Relaxed structures: Pm-3m Ca3SnO(110) on Fm-3m CaS(100)

3 cells of Ca3SnO(110) on 6 of CaS(100), with [1-11] along [011]; the film is strained by +2.4% and −3.5% in the plane and +0.4% along its normal. The learned potential PET-MAD placed the film on the substrate, for up to three pairs of terminations. DFT then relaxed up to 6 Å on each side of the interface, with the rest of the substrate held and the rest of the film rigid, and the same atoms of each slab alone.

The interface (105 Ca, 21 O, 42 S and 21 Sn atoms), relaxed in r2SCAN+rVV10:
189
Lattice="8.0386 0 0 0 12.0579 0 0 0 56" pbc="T T F"
S 2.013 2.008 6.716
S 6.032 2.008 6.716
S 2.013 6.027 6.716
S 6.032 6.027 6.716
S 2.013 10.046 6.716
S 6.032 10.046 6.716
Ca 0.003 4.017 6.797
Ca 4.023 4.017 6.797
Ca 0.003 8.036 6.797
Ca 4.023 8.036 6.797
Ca 0.003 12.055 6.797
Ca 4.023 12.055 6.797
S 0 -0.001 9.59
S 4.02 -0.001 9.59
Ca 2.012 2.009 9.556
Ca 6.031 2.009 9.556
S 0 4.019 9.59
S 4.02 4.019 9.59
Ca 2.012 6.028 9.556
Ca 6.031 6.028 9.556
S 0 8.038 9.59
S 4.02 8.038 9.59
Ca 2.012 10.047 9.556
Ca 6.031 10.047 9.556
Ca 0 0 12.413
Ca 4.019 0 12.413
S 2.01 2.01 12.413
S 6.029 2.01 12.413
Ca 0 4.019 12.413
Ca 4.019 4.019 12.413
S 2.01 6.029 12.413
S 6.029 6.029 12.413
Ca 0 8.039 12.413
Ca 4.019 8.039 12.413
S 2.01 10.048 12.413
S 6.029 10.048 12.413
S 0 0 15.255
S 4.019 0 15.255
Ca 2.01 2.01 15.255
Ca 6.029 2.01 15.255
S 0 4.019 15.255
S 4.019 4.019 15.255
Ca 2.01 6.029 15.255
Ca 6.029 6.029 15.255
S 0 8.039 15.255
S 4.019 8.039 15.255
Ca 2.01 10.048 15.255
Ca 6.029 10.048 15.255
Ca 0 0 18.097
Ca 4.019 0 18.097
S 2.01 2.01 18.097
S 6.029 2.01 18.097
Ca 0 4.019 18.097
Ca 4.019 4.019 18.097
S 2.01 6.029 18.097
S 6.029 6.029 18.097
Ca 0 8.039 18.097
Ca 4.019 8.039 18.097
S 2.01 10.048 18.097
S 6.029 10.048 18.097
S 8.037 0.007 20.862
Ca 2.044 2.03 20.901
Ca 6.012 2.01 20.921
S 4.035 4.042 20.9
Ca 6.052 6.05 20.876
Ca 2 10.055 20.922
S 0.008 4.029 20.967
Ca 2.007 6.022 20.974
S 0.005 8.04 20.97
S 4.013 8.057 20.952
Ca 6.028 10.046 20.979
S 4.019 12.038 20.999
Ca 0.002 0.129 23.524
S 6.018 6.102 23.636
S 6.057 1.968 23.719
S 2.031 2.094 23.703
Ca 4.168 4.039 23.67
Ca 3.921 8.121 23.706
S 1.891 10.065 23.742
Ca 7.997 4.035 23.825
S 2.111 5.971 23.938
Ca 0.057 7.942 23.877
Ca 3.988 12.005 23.987
S 6.066 10.052 24.055
Ca 0.302 10.44 26.232
Ca 2.791 2.442 26.31
Ca 5.687 6.41 26.305
Ca 2.486 5.81 27.206
Ca 5.279 9.788 27.299
O 4.11 7.599 27.431
Ca 7.839 1.691 27.501
Sn 5.25 3.729 27.545
Sn 2.655 11.774 27.548
O 1.343 3.567 27.554
Sn 8.004 7.767 27.571
O 6.811 11.595 27.559
Ca 7.947 4.754 29.017
Ca 2.63 8.76 29.009
Ca 5.252 0.686 29.056
Ca 5.194 6.752 29.333
Ca 7.912 10.743 29.349
Ca 2.545 2.787 29.367
O 3.956 1.691 30.927
Sn 7.943 1.683 30.902
Ca 5.323 3.688 30.896
Sn 2.588 5.714 30.906
O 6.63 5.712 30.913
Ca 8.009 7.695 30.889
O 1.289 9.725 30.923
Sn 5.267 9.725 30.892
Ca 2.637 11.727 30.902
Ca 5.295 0.679 32.598
Ca 2.615 2.69 32.599
Ca 7.974 4.699 32.598
Ca 5.294 6.709 32.599
Ca 2.615 8.718 32.598
Ca 7.974 10.729 32.599
Ca 7.977 1.684 34.305
O 1.276 3.697 34.306
Sn 5.296 3.693 34.305
Ca 2.618 5.704 34.305
O 3.955 7.716 34.306
Sn 7.975 7.712 34.305
Ca 5.297 9.723 34.305
Sn 2.616 11.732 34.305
O 6.635 11.735 34.306
Ca 5.294 0.68 36.012
Ca 2.615 2.689 36.011
Ca 7.974 4.7 36.012
Ca 5.295 6.708 36.011
Ca 2.615 8.719 36.012
Ca 7.974 10.728 36.011
O 3.955 1.687 37.719
Sn 7.975 1.683 37.718
Ca 5.297 3.694 37.718
Sn 2.616 5.703 37.718
O 6.635 5.706 37.719
Ca 7.977 7.713 37.718
O 1.276 9.726 37.719
Sn 5.296 9.722 37.718
Ca 2.618 11.733 37.718
Ca 5.295 0.679 39.424
Ca 2.615 2.69 39.425
Ca 7.974 4.699 39.424
Ca 5.294 6.709 39.425
Ca 2.615 8.718 39.424
Ca 7.974 10.729 39.425
Ca 7.977 1.684 41.131
O 1.276 3.697 41.132
Sn 5.296 3.693 41.132
Ca 2.618 5.704 41.131
O 3.955 7.716 41.132
Sn 7.975 7.712 41.132
Ca 5.297 9.723 41.131
Sn 2.616 11.732 41.132
O 6.635 11.735 41.132
Ca 5.294 0.68 42.839
Ca 2.615 2.689 42.838
Ca 7.974 4.7 42.839
Ca 5.295 6.708 42.838
Ca 2.615 8.719 42.839
Ca 7.974 10.728 42.838
O 3.961 1.688 44.505
Sn 7.947 1.686 44.516
Ca 5.329 3.683 44.534
Sn 2.588 5.705 44.516
O 6.641 5.707 44.505
Ca 8.009 7.703 44.534
O 1.282 9.726 44.505
Sn 5.268 9.725 44.516
Ca 2.65 11.722 44.534
Ca 2.555 2.736 46.101
Ca 5.234 6.755 46.101
Ca 7.914 10.774 46.101
Ca 5.25 0.74 46.428
Ca 7.929 4.759 46.428
Ca 2.57 8.778 46.428
O 1.414 3.57 47.927
Sn 5.266 3.776 47.885
O 4.094 7.589 47.927
Sn 7.946 7.796 47.885
O 6.773 11.608 47.927
Sn 2.587 11.815 47.885
Ca 7.89 1.737 47.985
Ca 2.531 5.756 47.985
Ca 5.211 9.776 47.985
Ca 2.901 2.509 49.29
Ca 5.581 6.528 49.29
Ca 0.222 10.547 49.29

The strained slab of Pm-3m Ca3SnO(110) alone (63 Ca, 21 O and 21 Sn atoms), relaxed in r2SCAN+rVV10:
105
Lattice="8.0386 0 0 0 12.0579 0 0 0 38.4" pbc="T T F"
Ca 2.92 2.523 7.643
Ca 5.596 6.543 7.643
Ca 0.238 10.562 7.643
Ca 7.914 1.753 8.963
O 1.44 3.575 9.009
Sn 5.286 3.789 9.041
Ca 2.553 5.769 8.963
O 4.117 7.594 9.01
Sn 7.965 7.809 9.04
Ca 5.234 9.791 8.964
O 6.797 11.614 9.01
Sn 2.606 11.828 9.04
Ca 5.271 0.744 10.502
Ca 7.949 4.764 10.506
Ca 2.591 8.782 10.501
Ca 2.567 2.75 10.819
Ca 5.245 6.769 10.819
Ca 7.926 10.789 10.819
O 3.972 1.701 12.403
Sn 7.953 1.71 12.384
Ca 5.33 3.701 12.393
Sn 2.594 5.729 12.384
O 6.651 5.72 12.403
Ca 8.01 7.722 12.392
O 1.292 9.74 12.403
Sn 5.274 9.748 12.384
Ca 2.651 11.74 12.392
Ca 5.306 0.694 14.081
Ca 2.625 2.705 14.082
Ca 7.985 4.713 14.081
Ca 5.305 6.724 14.082
Ca 2.626 8.733 14.081
Ca 7.984 10.743 14.082
Ca 7.987 1.699 15.788
O 1.287 3.711 15.789
Sn 5.306 3.708 15.788
Ca 2.628 5.719 15.788
O 3.966 7.731 15.789
Sn 7.986 7.727 15.788
Ca 5.308 9.738 15.788
Sn 2.627 11.746 15.788
O 6.646 11.75 15.789
Ca 5.305 0.695 17.495
Ca 2.626 2.704 17.494
Ca 7.984 4.714 17.495
Ca 5.306 6.723 17.494
Ca 2.625 8.734 17.495
Ca 7.985 10.742 17.494
O 3.966 1.702 19.202
Sn 7.986 1.698 19.201
Ca 5.308 3.709 19.201
Sn 2.627 5.717 19.201
O 6.646 5.721 19.202
Ca 7.987 7.728 19.201
O 1.287 9.74 19.202
Sn 5.306 9.737 19.201
Ca 2.628 11.747 19.201
Ca 5.306 0.694 20.907
Ca 2.625 2.705 20.908
Ca 7.985 4.713 20.907
Ca 5.305 6.724 20.908
Ca 2.626 8.733 20.907
Ca 7.984 10.743 20.908
Ca 7.987 1.699 22.614
O 1.287 3.711 22.615
Sn 5.306 3.708 22.615
Ca 2.628 5.719 22.614
O 3.966 7.731 22.615
Sn 7.986 7.727 22.615
Ca 5.308 9.738 22.614
Sn 2.627 11.746 22.615
O 6.646 11.75 22.615
Ca 5.305 0.695 24.322
Ca 2.626 2.704 24.321
Ca 7.984 4.714 24.322
Ca 5.306 6.723 24.321
Ca 2.625 8.734 24.322
Ca 7.985 10.742 24.321
O 3.972 1.703 25.988
Sn 7.958 1.701 25.999
Ca 5.34 3.698 26.017
Sn 2.599 5.72 25.999
O 6.651 5.722 25.988
Ca 8.019 7.718 26.017
O 1.292 9.741 25.988
Sn 5.278 9.739 25.999
Ca 2.66 11.737 26.017
Ca 2.566 2.751 27.584
Ca 5.245 6.77 27.584
Ca 7.925 10.789 27.584
Ca 5.26 0.755 27.911
Ca 7.94 4.774 27.911
Ca 2.581 8.793 27.911
O 1.425 3.584 29.41
Sn 5.277 3.791 29.367
O 4.105 7.604 29.41
Sn 7.957 7.81 29.367
O 6.784 11.623 29.41
Sn 2.598 11.83 29.367
Ca 7.901 1.752 29.468
Ca 2.542 5.771 29.468
Ca 5.221 9.791 29.468
Ca 2.912 2.523 30.773
Ca 5.592 6.543 30.773
Ca 0.233 10.562 30.773
